Relaxed structures: Fm-3m KF(100) on Pm-3m TlCl(100)

2 cells of KF(100) on 2 of TlCl(100), with [010] along [011]; the film is strained by +1.7% and +1.7% in the plane and −0.4% along its normal. The learned potential PET-MAD placed the film on the substrate, for up to three pairs of terminations. DFT then relaxed up to 6 Å on each side of the interface, with the rest of the substrate held and the rest of the film rigid, and the same atoms of each slab alone.

The strained slab of Fm-3m KF(100) alone (14 F and 14 K atoms), relaxed in r2SCAN+rVV10:
28
Lattice="3.7962 3.7962 0 -3.7962 3.7962 0 0 0 28.8" pbc="T T F"
K 1.675 1.988 6.511
F -0.223 3.886 6.529
F 3.573 3.886 6.529
K 1.675 5.784 6.511
F 1.674 1.989 9.135
K -0.223 3.886 9.145
K 3.573 3.886 9.145
F 1.674 5.785 9.135
K 1.675 1.988 11.772
F -0.223 3.886 11.772
F 3.573 3.886 11.772
K 1.675 5.784 11.772
F 1.675 1.988 14.4
K -0.223 3.886 14.4
K 3.573 3.886 14.4
F 1.675 5.784 14.4
K 1.675 1.988 17.028
F -0.223 3.886 17.028
F 3.573 3.886 17.028
K 1.675 5.784 17.028
F 1.675 1.991 19.671
K -0.213 3.894 19.659
K 3.583 3.894 19.659
F 1.675 5.787 19.671
K 1.675 1.988 22.289
F -0.223 3.884 22.268
F 3.573 3.884 22.268
K 1.675 5.784 22.289
